Relaxed point defects in Zn5I2O12 (P312)

Each is one defect in a periodic cell, named by the atoms that it adds and removes. Nearby atoms may have rearranged, and its site needn't be the most stable one. Unless it was free, the lattice is the bulk crystal's, which may come from another functional.

O in place of one I atom (I7O49Zn20, charge -2, atomic moments summing to 2.6 μB), loosely relaxed in r2SCAN:
76
Lattice="-10.2113 0 0 -5.1056 -8.8432 0 -5.1056 0 9.0752" pbc="T T T"
Zn -5.143 -2.856 0.111
O -6.063 -7.124 0.652
O -8.705 -0.216 0.879
O -10.682 -1.458 1.056
O -11.049 -7.538 1.222
O -13.642 -5.797 1.229
O -8.43 -5.779 1.175
O -11.29 -4.373 1.171
O -6.058 -4.411 1.16
O -8.449 -3.158 1.232
O -3.351 -3.005 1.172
O -5.947 -1.34 1.246
O -10.037 -0.212 1.229
O -8.673 -8.834 1.261
Zn -10.25 -5.865 1.944
Zn -2.286 -1.338 1.864
Zn -7.795 -1.505 2.062
Zn -15.32 -6.766 2.15
I -7.571 -4.488 2.224
I -12.853 -4.383 2.232
I -5.147 -0.021 2.303
O -12.017 -2.914 3.226
O -9.54 -7.424 3.337
O -6.743 -5.872 3.282
O -11.934 -5.672 3.303
O -9.194 -4.591 3.326
O -6.88 -3.118 3.346
O -6.773 -0.059 3.308
O -14.348 -4.337 3.365
O -4.345 -1.357 3.362
O -12.042 -0.006 3.395
O -9.2 -1.585 3.5
O -14.412 -7.311 3.643
Zn -10.204 -3.01 4.333
Zn -7.647 -7.355 4.54
Zn -12.714 -7.317 4.51
Zn -5.146 -2.905 4.542
Zn -15.253 -5.79 4.565
Zn -12.803 -1.459 4.561
Zn -7.696 -1.453 4.717
Zn -10.173 -5.871 4.82
O -11.038 -7.463 5.641
O -11.154 -4.319 5.585
O -8.402 -5.807 5.688
O -13.569 -5.675 5.71
O -13.498 -2.938 5.727
O -5.987 -1.352 5.699
O -11.089 -1.271 5.732
O -3.561 -0.024 5.694
O -16.064 -7.387 5.809
O -6.042 -4.497 5.768
O -8.405 -3.072 5.777
O -8.623 -0.047 5.844
I -10.246 -8.781 6.739
I -12.668 -4.354 6.717
I -15.338 -8.823 6.792
I -7.695 -4.472 6.798
Zn -15.276 -5.838 7.279
Zn -7.683 -1.512 7.438
Zn -12.8 -1.438 7.355
O -9.361 -7.498 7.748
O -11.998 -5.734 7.696
O -11.77 -8.784 7.812
O -14.225 -4.318 7.815
O -11.889 -3.069 7.827
O -14.66 -1.352 7.751
O -16.865 -8.764 7.886
O -14.535 -7.513 7.905
O -17.133 -5.786 7.886
O -9.224 -4.4 7.854
O -6.829 -3.167 7.853
O -9.539 -1.339 7.907
Zn -10.258 -5.866 8.574
Zn -17.802 -7.341 9.01
Zn -12.908 -7.324 9.009
Zn -15.253 -3.068 8.961

Zn in place of one O atom (I8O47Zn21, charge +2), loosely relaxed in r2SCAN:
76
Lattice="-10.2113 0 0 -5.1056 -8.8432 0 -5.1056 0 9.0752" pbc="T T T"
Zn -10.19 -2.954 0.24
O -8.659 -8.802 1.196
O -13.806 -8.746 1.204
O -10.983 -7.557 1.161
O -5.992 -7.586 1.227
O -13.4 -5.871 1.176
O -8.358 -5.798 1.179
O -11.297 -4.35 1.24
O -8.416 -3.173 1.202
O -10.89 -1.352 1.224
O -6.021 -4.363 1.335
O -3.553 -3.108 1.271
O -5.806 -1.406 1.261
Zn -5.033 -5.996 1.373
Zn -10.217 -5.882 1.737
Zn -2.517 -1.52 1.677
Zn -7.705 -1.447 1.7
I -15.313 -8.825 2.319
I -10.179 -8.786 2.282
I -7.676 -4.501 2.321
I -12.747 -4.521 2.407
Zn -5.118 -2.901 2.529
O -14.562 -7.371 3.328
O -9.403 -7.442 3.334
O -11.742 -5.915 3.322
O -9.255 -4.494 3.323
O -6.9 -3.082 3.344
O -11.915 -2.944 3.344
O -9.292 -1.335 3.317
O -4.244 -1.314 3.329
O -6.672 -0.06 3.312
O -6.825 -5.819 3.365
O -11.776 -0.073 3.364
Zn -7.658 -7.455 4.536
Zn -12.74 -7.397 4.478
Zn -10.164 -5.917 4.526
Zn -10.213 -2.902 4.472
Zn -12.78 -1.526 4.492
Zn -7.589 -1.519 4.5
Zn -15.399 -5.988 4.553
O -13.606 -5.721 5.565
O -16.096 -7.455 5.737
O -10.932 -7.428 5.747
O -8.528 -5.831 5.731
O -6.089 -4.575 5.732
O -11.126 -4.512 5.735
O -8.406 -3.054 5.723
O -13.449 -3.045 5.698
O -11.064 -1.37 5.747
O -8.604 -0.083 5.694
O -5.99 -1.305 5.754
O -3.506 -0.101 5.756
Zn -15.32 -2.97 6.335
I -12.716 -4.471 6.727
I -10.194 -0.007 6.74
I -10.202 -8.807 6.796
I -7.7 -4.486 6.758
Zn -10.231 -5.938 7.275
Zn -12.714 -1.465 7.313
Zn -7.641 -1.461 7.285
Zn -15.344 -5.939 7.417
O -14.338 -4.323 7.737
O -14.444 -7.553 7.792
O -12.093 -5.829 7.83
O -6.771 -3.153 7.775
O -14.624 -1.465 7.781
O -9.459 -1.337 7.841
O -16.803 -8.789 7.876
O -11.718 -8.784 7.884
O -9.366 -7.565 7.891
O -17.188 -5.803 7.86
O -9.198 -4.408 7.864
O -11.952 -3.172 7.856
Zn -10.169 -2.917 8.784
Zn -17.832 -7.392 9.068
Zn -12.793 -7.443 9.064

Zn in place of one O atom (I8O47Zn21, charge +4), loosely relaxed in r2SCAN:
76
Lattice="-10.2113 0 0 -5.1056 -8.8432 0 -5.1056 0 9.0752" pbc="T T T"
Zn -10.026 -2.844 0.118
O -11.021 -4.396 1.049
O -8.714 -8.722 1.127
O -8.186 -5.751 1.122
O -13.799 -8.742 1.181
O -5.952 -7.602 1.199
O -11.054 -7.516 1.16
O -8.34 -3.131 1.201
O -10.889 -1.402 1.22
O -5.773 -1.423 1.247
O -13.419 -5.713 1.341
O -5.93 -4.29 1.367
O -3.372 -3.162 1.493
Zn -9.988 -5.991 1.635
Zn -5.077 -6.001 1.66
Zn -7.672 -1.405 1.707
Zn -2.53 -1.35 1.654
I -12.409 -4.443 2.202
I -10.209 -8.761 2.251
I -7.628 -4.453 2.324
I -10.203 -0.008 2.301
Zn -5.105 -2.863 2.574
O -14.588 -7.381 3.318
O -9.437 -7.379 3.278
O -11.796 -5.793 3.298
O -6.76 -5.805 3.343
O -9.229 -4.521 3.28
O -9.306 -1.347 3.314
O -4.2 -1.27 3.276
O -11.82 -0.121 3.304
O -6.684 -0.051 3.283
O -11.859 -3.097 3.354
O -6.872 -3.075 3.399
Zn -7.685 -7.443 4.531
Zn -10.18 -5.897 4.528
Zn -12.788 -1.506 4.496
Zn -7.61 -1.514 4.495
Zn -12.813 -7.435 4.553
Zn -15.441 -5.997 4.635
Zn -10.161 -2.908 4.626
O -13.635 -5.728 5.474
O -13.524 -3.068 5.576
O -16.169 -7.482 5.725
O -10.995 -7.416 5.686
O -11.147 -4.494 5.715
O -8.443 -3.047 5.745
O -11.113 -1.383 5.733
O -6.027 -1.296 5.721
O -8.657 -0.101 5.695
O -3.552 -0.069 5.719
O -8.591 -5.808 5.774
O -6.163 -4.611 5.803
Zn -15.385 -2.972 6.28
I -12.781 -4.472 6.643
I -10.254 -8.783 6.748
I -10.24 -0.003 6.742
I -7.77 -4.476 6.813
Zn -12.775 -1.432 7.245
Zn -10.282 -5.908 7.32
Zn -7.696 -1.46 7.278
Zn -15.44 -5.927 7.492
O -12.159 -5.818 7.749
O -14.391 -4.317 7.668
O -14.663 -1.453 7.721
O -11.762 -8.779 7.847
O -14.492 -7.531 7.767
O -12.077 -3.157 7.784
O -6.834 -3.145 7.798
O -9.517 -1.347 7.841
O -16.841 -8.809 7.878
O -9.424 -7.556 7.86
O -17.287 -5.806 7.946
O -9.263 -4.372 7.939
Zn -10.37 -2.905 8.699
Zn -17.893 -7.438 9.017
Zn -12.754 -7.409 8.986

Zn in place of one O atom (I8O47Zn21, charge -2), loosely relaxed in r2SCAN:
76
Lattice="-10.2113 0 0 -5.1056 -8.8432 0 -5.1056 0 9.0752" pbc="T T T"
Zn -7.726 -7.335 0.031
Zn -10.169 -3.043 0.005
Zn -5.076 -2.94 0.068
O -8.318 -5.697 1.148
O -5.796 -1.379 1.128
O -8.649 -8.758 1.227
O -11.01 -7.461 1.167
O -11.179 -4.393 1.2
O -6.053 -4.38 1.233
O -3.31 -3.173 1.168
O -8.429 -3.057 1.232
O -5.978 -7.593 1.29
O -13.446 -5.808 1.255
O -10.938 -1.426 1.271
Zn -5.083 -5.986 1.828
Zn -7.563 -1.488 1.842
Zn -2.568 -1.494 1.801
Zn -10.122 -5.885 1.859
I -10.184 -8.814 2.282
I -12.715 -4.43 2.283
I -7.61 -4.407 2.281
I -10.128 -0.109 2.607
O -7.436 -0.112 3.158
O -9.269 -7.166 3.308
O -11.877 -5.753 3.341
O -6.752 -5.724 3.341
O -14.316 -4.499 3.334
O -9.176 -4.443 3.33
O -11.957 -3.085 3.346
O -6.871 -3.005 3.321
O -4.009 -1.547 3.292
O -14.656 -7.264 3.522
O -11.77 -0.073 3.459
O -9.58 -1.603 3.655
Zn -12.842 -7.341 4.347
Zn -5.024 -2.937 4.282
Zn -7.611 -7.293 4.421
Zn -10.131 -5.879 4.577
Zn -15.323 -5.803 4.628
Zn -12.71 -1.562 4.57
Zn -7.764 -1.474 4.57
Zn -10.27 -3.042 4.726
O -11.097 -7.491 5.319
O -5.903 -1.401 5.417
O -8.526 -8.833 5.477
O -11.104 -4.516 5.74
O -6.037 -4.41 5.706
O -8.404 -3.013 5.729
O -16.095 -7.411 5.806
O -13.573 -5.769 5.76
O -8.47 -5.766 5.821
O -13.432 -3.043 5.794
O -8.693 -0.073 5.794
O -11.154 -1.368 5.863
I -10.211 -8.821 6.327
I -12.684 -4.455 6.804
I -7.618 -4.361 6.771
I -10.253 -0.003 6.829
Zn -15.237 -5.9 7.273
Zn -12.759 -1.54 7.489
Zn -7.704 -1.395 7.505
O -11.942 -5.86 7.807
Zn -10.041 -5.937 7.75
O -6.778 -3.032 7.787
O -16.893 -8.771 7.892
O -11.898 -8.667 7.887
O -14.55 -7.557 7.919
O -17.036 -5.629 7.876
O -14.198 -4.419 7.899
O -9.129 -4.278 7.878
O -11.848 -3.201 7.896
O -9.556 -1.38 7.89
O -14.56 -1.49 8.017
O -9.14 -7.48 8.269
Zn -17.612 -7.172 9.017
Zn -5.209 -0.015 9.013

Zn in place of one O atom (I8O47Zn21, charge +3, atomic moments summing to 0.8 μB), loosely relaxed in r2SCAN:
76
Lattice="-10.2113 0 0 -5.1056 -8.8432 0 -5.1056 0 9.0752" pbc="T T T"
Zn -10.119 -2.908 0.187
O -8.679 -8.779 1.174
O -13.801 -8.747 1.201
O -11.01 -7.554 1.16
O -5.982 -7.598 1.226
O -13.401 -5.824 1.216
O -8.289 -5.785 1.161
O -11.187 -4.368 1.171
O -8.382 -3.163 1.204
O -10.889 -1.374 1.235
O -3.483 -3.138 1.345
O -5.79 -1.424 1.265
Zn -5.049 -6 1.428
O -5.979 -4.335 1.355
Zn -10.128 -5.931 1.695
Zn -2.52 -1.453 1.7
Zn -7.693 -1.437 1.715
I -15.308 -8.835 2.321
I -10.188 -8.783 2.276
I -12.613 -4.488 2.321
I -7.657 -4.488 2.328
Zn -5.112 -2.89 2.559
O -14.563 -7.375 3.327
O -9.415 -7.421 3.314
O -11.752 -5.883 3.3
O -9.249 -4.505 3.312
O -11.899 -2.992 3.338
O -9.296 -1.345 3.325
O -4.214 -1.306 3.312
O -6.672 -0.062 3.309
O -6.808 -5.817 3.365
O -6.889 -3.082 3.371
O -11.789 -0.095 3.352
Zn -12.767 -7.414 4.524
Zn -7.664 -7.449 4.542
Zn -10.164 -5.919 4.526
Zn -10.176 -2.913 4.546
Zn -12.777 -1.509 4.519
Zn -7.595 -1.52 4.515
Zn -15.415 -6.002 4.573
O -13.615 -5.724 5.525
O -16.116 -7.47 5.742
O -10.951 -7.425 5.733
O -11.133 -4.508 5.715
O -13.469 -3.055 5.653
O -8.417 -3.058 5.74
O -11.076 -1.383 5.75
O -5.996 -1.303 5.75
O -8.617 -0.096 5.708
O -8.548 -5.829 5.755
O -6.114 -4.597 5.763
O -3.52 -0.086 5.752
Zn -15.337 -2.973 6.308
I -12.736 -4.475 6.695
I -10.216 -8.801 6.788
I -7.722 -4.486 6.787
I -10.206 -0.013 6.751
Zn -10.244 -5.931 7.279
Zn -12.738 -1.462 7.311
Zn -7.654 -1.465 7.307
Zn -15.375 -5.939 7.412
O -14.352 -4.325 7.708
O -14.462 -7.549 7.792
O -12.111 -5.829 7.795
O -11.991 -3.174 7.829
O -6.786 -3.155 7.787
O -14.636 -1.465 7.769
O -16.815 -8.803 7.882
O -11.727 -8.785 7.88
O -9.385 -7.562 7.892
O -17.216 -5.808 7.898
O -9.22 -4.4 7.901
O -9.476 -1.348 7.853
Zn -10.245 -2.917 8.766
Zn -17.846 -7.409 9.047
Zn -12.782 -7.437 9.035

Zn in place of one O atom (I8O47Zn21, charge -1, atomic moments summing to 0.9 μB), loosely relaxed in r2SCAN:
76
Lattice="-10.2113 0 0 -5.1056 -8.8432 0 -5.1056 0 9.0752" pbc="T T T"
Zn -5.088 -2.94 0.057
O -5.842 -1.36 1.145
O -8.663 -8.768 1.197
O -11.033 -7.483 1.18
O -13.44 -5.795 1.246
O -8.34 -5.74 1.163
O -11.191 -4.364 1.201
O -6.068 -4.399 1.226
O -8.438 -3.085 1.24
O -3.337 -3.145 1.178
O -5.949 -7.604 1.316
O -10.917 -1.416 1.287
Zn -5.069 -5.977 1.817
Zn -10.162 -5.877 1.848
Zn -2.558 -1.475 1.779
Zn -7.599 -1.525 1.925
I -10.198 -8.825 2.254
I -12.727 -4.413 2.279
I -7.619 -4.436 2.28
I -10.135 -0.095 2.587
O -7.16 -0.114 3.207
O -9.351 -7.259 3.292
O -6.77 -5.772 3.338
O -11.876 -5.728 3.339
O -14.33 -4.485 3.329
O -9.193 -4.495 3.33
O -11.998 -3.03 3.334
O -6.879 -3.035 3.327
O -4.114 -1.487 3.276
O -14.587 -7.296 3.514
O -11.759 -0.083 3.459
O -9.476 -1.583 3.625
Zn -5.042 -2.97 4.348
Zn -12.821 -7.319 4.421
Zn -7.62 -7.302 4.457
Zn -10.142 -5.861 4.591
Zn -15.318 -5.824 4.598
Zn -12.732 -1.552 4.566
Zn -7.725 -1.482 4.627
Zn -10.261 -3.006 4.708
O -11.077 -7.455 5.372
O -8.516 -8.839 5.468
O -5.891 -1.414 5.457
O -13.576 -5.752 5.748
O -11.117 -4.48 5.723
O -6.041 -4.43 5.697
O -8.409 -3.028 5.723
O -16.078 -7.413 5.78
O -8.476 -5.782 5.814
O -13.453 -3.023 5.788
O -11.129 -1.364 5.832
O -8.662 -0.068 5.799
I -10.197 -8.821 6.345
I -12.685 -4.438 6.795
I -7.623 -4.368 6.769
I -10.247 -0.002 6.812
Zn -15.237 -5.887 7.247
Zn -12.756 -1.528 7.496
Zn -7.702 -1.401 7.526
Zn -10.056 -5.932 7.742
O -11.952 -5.844 7.8
O -6.78 -3.041 7.784
O -16.891 -8.761 7.869
O -11.894 -8.667 7.897
O -14.559 -7.548 7.904
O -17.034 -5.637 7.867
O -14.197 -4.413 7.891
O -9.131 -4.284 7.877
O -11.849 -3.185 7.89
O -9.56 -1.374 7.892
O -14.556 -1.491 8.022
O -9.15 -7.472 8.261
Zn -17.619 -7.173 8.985
Zn -5.2 -0.018 9.008
Zn -12.852 -7.33 9.068
Zn -15.268 -3.051 9.063

Zn in place of one I atom (I7O48Zn21, charge -5), relaxed in r2SCAN:
76
Lattice="-10.2113 0 0 -5.1056 -8.8432 0 -5.1056 0 9.0752" pbc="T T T"
Zn -12.734 -7.369 0.032
Zn -7.686 -7.361 0.025
Zn -10.213 -2.982 0.041
Zn -5.103 -2.928 0.172
O -6.143 -7.532 1.041
O -13.68 -8.594 1.053
O -10.804 -1.567 1.077
O -11.004 -7.548 1.223
O -8.391 -5.755 1.229
O -13.482 -5.652 1.216
O -11.238 -4.401 1.238
O -8.355 -3.183 1.215
O -3.676 -0.016 1.196
O -6.005 -4.467 1.29
O -3.32 -2.974 1.282
O -5.974 -1.41 1.277
Zn -5.027 -6.251 1.725
Zn -8.003 -1.357 1.724
Zn -2.276 -1.226 1.702
Zn -10.209 -5.909 1.87
Zn -15.313 -8.84 2.267
I -7.579 -4.458 2.307
I -12.772 -4.338 2.313
I -5.168 -0.061 2.294
O -9.524 -7.427 3.322
O -14.532 -7.213 3.397
O -6.846 -5.825 3.387
O -11.896 -5.721 3.36
O -9.226 -4.532 3.351
O -14.299 -4.345 3.417
O -6.833 -3.147 3.427
O -11.962 -3.028 3.401
O -9.171 -1.481 3.399
O -4.381 -1.368 3.389
O -11.986 -0.148 3.374
O -6.721 -0.026 3.353
Zn -7.658 -7.483 4.257
Zn -12.849 -7.351 4.293
Zn -10.127 -2.871 4.295
Zn -15.321 -5.889 4.499
Zn -5.104 -2.947 4.536
Zn -12.752 -1.47 4.5
Zn -7.642 -1.486 4.513
Zn -10.231 -5.88 4.605
O -11.043 -7.427 5.66
O -8.522 -5.797 5.747
O -5.996 -1.405 5.682
O -3.553 -0.031 5.657
O -16.018 -7.432 5.801
O -13.631 -5.677 5.771
O -6.051 -4.556 5.769
O -11.16 -4.447 5.784
O -8.384 -3.062 5.769
O -13.489 -2.94 5.751
O -11.052 -1.35 5.801
O -8.609 -0.075 5.78
I -10.241 -8.83 6.695
I -7.683 -4.477 6.787
I -12.768 -4.358 6.79
I -10.173 -0.007 6.791
Zn -15.297 -5.896 7.293
Zn -7.641 -1.545 7.367
Zn -12.751 -1.4 7.36
Zn -10.28 -5.884 7.473
O -11.766 -8.796 7.743
O -9.416 -7.535 7.737
O -14.619 -1.345 7.728
O -16.789 -8.761 7.895
O -14.449 -7.533 7.895
O -17.165 -5.836 7.877
O -12.116 -5.717 7.885
O -9.198 -4.371 7.911
O -14.329 -4.295 7.865
O -6.831 -3.211 7.86
O -11.944 -3.084 7.9
O -9.48 -1.376 7.909

Zn in place of one I atom (I7O48Zn21, charge -4, atomic moments summing to 0.9 μB), loosely relaxed in r2SCAN:
76
Lattice="-10.2113 0 0 -5.1056 -8.8432 0 -5.1056 0 9.0752" pbc="T T T"
Zn -12.736 -7.403 0.022
Zn -7.687 -7.364 0.007
Zn -5.099 -2.922 0.155
O -13.709 -8.621 1.075
O -6.179 -7.591 1.109
O -10.775 -1.529 1.107
O -8.791 -8.841 1.193
O -11.025 -7.542 1.223
O -8.383 -5.771 1.219
O -13.476 -5.641 1.202
O -11.22 -4.348 1.225
O -8.368 -3.189 1.199
O -6.007 -4.491 1.27
O -3.299 -2.94 1.267
O -5.977 -1.402 1.273
Zn -5.023 -6.262 1.697
Zn -2.296 -1.196 1.742
Zn -10.214 -5.893 1.841
Zn -7.978 -1.381 1.751
I -7.579 -4.46 2.295
I -12.773 -4.318 2.298
I -5.172 -0.057 2.293
Zn -15.281 -8.821 2.445
O -9.533 -7.426 3.317
O -11.889 -5.7 3.333
O -9.219 -4.541 3.336
O -14.505 -7.188 3.397
O -6.845 -5.833 3.375
O -14.296 -4.331 3.398
O -6.832 -3.145 3.405
O -11.947 -3 3.372
O -9.181 -1.51 3.408
O -4.383 -1.355 3.391
O -11.995 -0.151 3.4
O -6.735 -0.016 3.35
Zn -7.669 -7.478 4.282
Zn -12.836 -7.333 4.343
Zn -10.124 -2.898 4.343
Zn -15.324 -5.869 4.486
Zn -5.105 -2.94 4.531
Zn -12.76 -1.48 4.517
Zn -7.64 -1.486 4.509
Zn -10.225 -5.887 4.59
O -11.034 -7.431 5.677
O -13.493 -2.951 5.749
O -5.996 -1.397 5.692
O -3.559 -0.036 5.685
O -16.021 -7.435 5.788
O -8.528 -5.798 5.757
O -13.624 -5.686 5.753
O -11.157 -4.453 5.763
O -6.055 -4.548 5.766
O -8.377 -3.062 5.764
O -11.055 -1.355 5.798
O -8.611 -0.073 5.778
I -10.245 -8.837 6.715
I -7.681 -4.472 6.791
I -12.76 -4.372 6.782
I -10.181 -0.01 6.792
Zn -15.299 -5.901 7.277
Zn -7.669 -1.541 7.318
Zn -12.75 -1.428 7.334
Zn -10.256 -5.874 7.436
O -11.767 -8.817 7.773
O -9.435 -7.542 7.778
O -6.827 -3.191 7.85
O -14.617 -1.358 7.754
O -16.811 -8.767 7.879
O -14.461 -7.535 7.887
O -17.163 -5.829 7.876
O -12.099 -5.74 7.863
O -9.194 -4.357 7.907
O -14.319 -4.313 7.852
O -11.939 -3.105 7.89
O -9.493 -1.371 7.907
Zn -15.309 -2.974 9.065

I in place of one O atom (I9O47Zn20, charge +1), loosely relaxed in r2SCAN:
76
Lattice="-10.2113 0 0 -5.1056 -8.8432 0 -5.1056 0 9.0752" pbc="T T T"
Zn -10.188 -2.906 0.209
O -3.238 -3.049 1.04
O -8.679 -8.734 1.085
O -11.064 -7.635 1.144
O -8.506 -5.806 1.053
O -6.236 -4.451 1.129
O -13.755 -8.767 1.187
O -5.938 -7.564 1.205
Zn -5.05 -5.923 1.247
O -13.413 -5.793 1.182
O -11.179 -4.357 1.179
O -8.454 -3.132 1.204
O -10.876 -1.319 1.218
O -5.761 -1.453 1.288
Zn -10.312 -5.987 1.737
Zn -2.521 -1.39 1.723
Zn -7.634 -1.462 1.766
I -10.155 -8.83 2.245
I -7.776 -4.57 2.197
I -15.265 -8.809 2.296
I -12.683 -4.358 2.262
O -14.505 -7.394 3.319
O -9.477 -7.363 3.253
O -7.011 -5.906 3.276
O -11.795 -5.827 3.292
O -9.293 -4.483 3.285
O -11.831 -2.901 3.331
O -9.244 -1.332 3.306
O -4.006 -1.102 3.261
O -6.63 -0.11 3.327
O -11.715 -0.026 3.349
O -6.963 -3.185 3.366
I -4.928 -3.64 3.497
Zn -12.723 -7.346 4.432
Zn -15.464 -6.053 4.444
Zn -7.757 -7.442 4.498
Zn -10.208 -5.874 4.489
Zn -10.157 -2.906 4.482
Zn -12.692 -1.482 4.516
Zn -7.599 -1.471 4.563
O -13.568 -5.702 5.625
O -16.12 -7.451 5.709
O -10.943 -7.433 5.722
O -8.411 -3.043 5.745
O -11.035 -1.367 5.717
O -8.603 -0.054 5.698
O -3.513 -0.067 5.749
O -8.602 -5.815 5.767
O -6.182 -4.652 5.803
O -11.101 -4.505 5.754
O -13.352 -2.977 5.788
O -5.968 -1.321 5.754
Zn -15.309 -3.006 6.344
I -10.202 0 6.729
I -10.21 -8.808 6.779
I -12.683 -4.465 6.762
I -7.752 -4.486 6.815
Zn -10.224 -5.934 7.242
Zn -15.384 -5.917 7.334
Zn -12.7 -1.508 7.355
Zn -7.674 -1.481 7.392
O -14.339 -4.312 7.731
O -16.833 -8.787 7.832
O -14.491 -7.529 7.775
O -12.067 -5.845 7.844
O -6.752 -3.147 7.763
O -14.623 -1.45 7.779
O -9.505 -1.344 7.835
O -11.733 -8.785 7.866
O -9.393 -7.566 7.894
O -17.227 -5.81 7.911
O -9.246 -4.374 7.906
O -11.904 -3.186 7.901
Zn -12.802 -7.413 9.015
Zn -17.854 -7.4 9.06
Zn -10.162 -2.885 9.053

I in place of one O atom (I9O47Zn20, charge +3), loosely relaxed in r2SCAN:
76
Lattice="-10.2113 0 0 -5.1056 -8.8432 0 -5.1056 0 9.0752" pbc="T T T"
Zn -10.145 -2.908 0.234
O -5.872 -1.192 1.015
O -8.665 -8.764 1.095
O -11.029 -7.444 1.065
O -13.389 -5.864 1.144
O -8.29 -5.789 1.117
O -13.811 -8.749 1.161
O -5.983 -7.574 1.181
O -11.297 -4.335 1.189
O -8.401 -3.184 1.245
O -10.902 -1.347 1.192
Zn -5.013 -6.001 1.42
O -3.801 -2.976 1.354
Zn -10.16 -5.843 1.54
O -5.996 -4.337 1.542
Zn -7.687 -1.44 1.702
Zn -2.501 -1.448 1.719
I -10.22 -8.7 2.118
I -15.305 -8.811 2.281
I -12.646 -4.621 2.435
I -7.781 -4.554 2.388
I -5.02 -2.934 2.888
O -9.428 -7.429 3.229
O -9.425 -4.611 3.247
O -6.641 -0.108 3.227
O -14.572 -7.329 3.285
O -11.767 -6.003 3.326
O -9.289 -1.31 3.286
O -4.034 -1.235 3.276
O -11.771 -0.073 3.315
O -6.918 -5.892 3.391
O -11.864 -2.974 3.354
O -7.234 -3.254 3.573
Zn -7.693 -7.472 4.512
Zn -12.8 -7.399 4.537
Zn -15.441 -5.958 4.543
Zn -10.178 -5.983 4.527
Zn -10.186 -2.944 4.496
Zn -12.639 -1.522 4.547
Zn -7.654 -1.469 4.525
O -13.63 -5.678 5.561
O -16.111 -7.451 5.681
O -10.966 -7.444 5.684
O -8.57 -5.779 5.748
O -11.132 -4.52 5.738
O -13.426 -3.004 5.731
O -11.023 -1.372 5.74
O -5.968 -1.328 5.681
O -3.514 -0.076 5.7
O -8.605 -0.041 5.662
O -6.11 -4.548 5.75
O -8.473 -3.006 5.797
Zn -15.312 -2.969 6.384
I -15.309 -8.809 6.711
I -10.207 -8.804 6.732
I -12.716 -4.458 6.729
I -7.729 -4.456 6.784
Zn -10.218 -5.898 7.292
Zn -12.715 -1.461 7.346
Zn -7.65 -1.464 7.286
Zn -15.367 -5.896 7.371
O -14.455 -7.504 7.746
O -14.629 -1.444 7.749
O -11.72 -8.789 7.818
O -16.832 -8.746 7.801
O -9.393 -7.558 7.835
O -12.085 -5.823 7.816
O -14.335 -4.306 7.759
O -6.779 -3.133 7.797
O -9.457 -1.269 7.821
O -17.204 -5.787 7.851
O -9.204 -4.366 7.931
O -11.96 -3.169 7.887
Zn -10.213 -2.815 8.759
Zn -17.885 -7.384 8.993
Zn -12.753 -7.443 8.975

I in place of one O atom (I9O47Zn20, charge +5), loosely relaxed in r2SCAN:
76
Lattice="-10.2113 0 0 -5.1056 -8.8432 0 -5.1056 0 9.0752" pbc="T T T"
Zn -12.029 -6.769 0.005
Zn -5.183 -2.947 0.005
Zn -10.196 -3.224 0.08
I -13.793 -8.701 0.298
O -13.5 -5.942 1.193
O -8.398 -5.761 1.195
O -11.295 -4.544 1.179
O -6.148 -4.348 1.235
O -3.454 -3.289 1.198
O -5.881 -1.311 1.203
O -8.684 -8.803 1.268
O -6.044 -7.62 1.256
O -10.963 -7.521 1.342
O -8.516 -3.099 1.257
O -11.042 -1.398 1.333
Zn -2.719 -1.619 1.562
Zn -5.171 -5.926 1.664
Zn -10.143 -5.898 1.999
Zn -7.583 -1.636 2.08
I -12.795 -4.516 2.313
I -7.667 -4.465 2.307
I -5.096 -0.034 2.353
I -10.53 -0.051 2.513
O -14.61 -7.515 3.237
O -6.843 -5.818 3.334
O -14.4 -4.581 3.307
O -12.032 -3.099 3.3
O -9.418 -1.328 3.338
O -6.813 -0.119 3.318
O -11.956 -5.842 3.382
O -9.272 -4.507 3.353
O -6.966 -3.02 3.36
O -4.319 -1.449 3.352
O -9.498 -7.509 3.456
O -12.037 -0.025 3.512
Zn -12.829 -1.62 4.441
Zn -12.836 -7.336 4.528
Zn -15.35 -5.896 4.466
Zn -5.101 -3.018 4.462
Zn -10.232 -5.858 4.588
Zn -10.223 -2.98 4.581
Zn -7.696 -7.281 4.713
Zn -7.677 -1.455 4.702
O -15.992 -7.405 5.649
O -6.075 -4.397 5.592
O -13.662 -8.842 5.73
O -11.018 -7.385 5.72
O -13.592 -5.719 5.719
O -8.43 -2.954 5.734
O -5.9 -1.413 5.749
O -11.029 -1.319 5.67
O -8.555 -5.757 5.804
O -11.12 -4.452 5.758
O -13.496 -2.958 5.778
O -3.568 -0.061 5.823
I -10.344 -8.808 6.618
I -15.265 -8.816 6.735
I -7.592 -4.323 6.713
I -12.714 -4.405 6.804
Zn -15.143 -5.873 7.092
Zn -12.603 -1.496 7.068
Zn -10.137 -5.714 7.361
O -16.965 -5.685 7.641
Zn -7.705 -1.505 7.611
O -16.828 -8.683 7.747
O -6.691 -3.078 7.815
O -11.698 -8.81 7.868
O -14.495 -7.531 7.864
O -9.48 -7.536 7.944
O -11.988 -5.791 7.851
O -14.244 -4.351 7.859
O -9.021 -4.295 7.908
O -11.905 -3.108 7.871
O -9.543 -1.345 7.858
O -14.391 -1.222 8.167
Zn -12.86 -7.3 9.066
